Relaxed surfaces of BaHf6N8 (P-31m)

Miller indices refer to the conventional cell with roughly a = 5.6 Å, c = 8.7 Å. A slab's termination, or an adsorbate's site, needn't be the most stable one. Unless it was free, the lattice is the bulk crystal's, which may come from another functional.

A (0001) slab (4 Ba, 24 Hf and 32 N atoms), relaxed in r2SCAN:
60
Lattice="5.6605 0 0 0 9.8044 0 0 0 34.0545" pbc="T T F"
Ba 0.041 0 8.287
N 4.766 1.524 10.123
N 4.766 8.28 10.123
N 1.79 0 10.155
N 1.907 3.269 10.183
N 4.687 4.902 10.15
N 1.907 6.535 10.183
Hf 3.827 3.204 10.909
Hf 0.89 4.902 10.932
Hf 3.827 6.6 10.909
Hf 3.636 0 11.07
Hf 0.992 1.742 11.104
Hf 0.992 8.062 11.104
N 2.822 1.611 12.474
N 5.654 3.249 12.455
N 5.654 6.556 12.455
N 2.822 8.194 12.474
Hf 4.658 1.723 13.919
Hf 1.832 3.182 13.912
Hf 4.816 4.902 13.856
Hf 1.832 6.622 13.912
Hf 4.658 8.081 13.919
Hf 1.984 0 13.964
N 0.999 4.902 14.746
N 3.847 0 14.804
N 0.902 1.582 14.791
N 3.732 3.34 14.755
N 3.732 6.464 14.755
N 0.902 8.222 14.791
Ba 5.623 0 17.049
Ba 2.868 4.902 17.006
N 1.832 0 19.308
N 4.759 1.562 19.3
N 1.928 3.32 19.263
N 4.644 4.902 19.251
N 1.928 6.485 19.263
N 4.759 8.242 19.3
Hf 0.998 1.72 20.143
Hf 3.832 3.179 20.136
Hf 0.846 4.902 20.091
Hf 3.832 6.625 20.136
Hf 0.998 8.084 20.143
Hf 3.675 0 20.198
N 2.836 1.654 21.6
N 0.009 3.292 21.581
N 0.009 6.513 21.581
N 2.836 8.151 21.6
Hf 1.838 3.16 22.95
Hf 4.855 4.902 22.985
Hf 1.838 6.644 22.95
Hf 1.94 0 23.122
Hf 4.664 1.698 23.146
Hf 4.664 8.106 23.146
N 3.804 0 23.904
N 0.923 1.633 23.872
N 3.725 3.378 23.931
N 1.04 4.902 23.899
N 3.725 6.426 23.931
N 0.923 8.171 23.872
Ba 2.79 4.902 25.767

A (0001) slab (2 Ba, 12 Hf and 16 N atoms), relaxed in r2SCAN with the first 12 atoms held:
30
Lattice="5.6605 0 0 -2.8303 4.9022 0 0 0 31.8023" pbc="T T F"
N 3.845 0 12.523
N 0.908 1.572 12.523
N -1.923 3.33 12.523
Ba 0 0 14.775
N 1.815 0 17.027
N -0.908 1.572 17.027
N 1.923 3.33 17.027
Hf 3.67 0 17.887
Hf 0.995 1.723 17.887
Hf -1.835 3.179 17.887
N 2.83 1.634 19.339
N 0 3.268 19.339
N 1.831 0 7.98
N -0.915 1.585 7.98
N 1.915 3.317 7.98
Hf 3.677 0 8.687
Hf 0.992 1.718 8.687
Hf -1.838 3.184 8.687
N 2.83 1.634 10.264
N 0 3.268 10.264
Hf 2.042 0 11.648
Hf -1.021 1.769 11.648
Hf 1.809 3.134 11.648
Hf 2.01 0 20.752
Hf -1.005 1.74 20.752
Hf 1.825 3.162 20.752
N 3.868 0 21.66
N 0.896 1.553 21.66
N -1.934 3.35 21.66
Ba 0 0 23.659
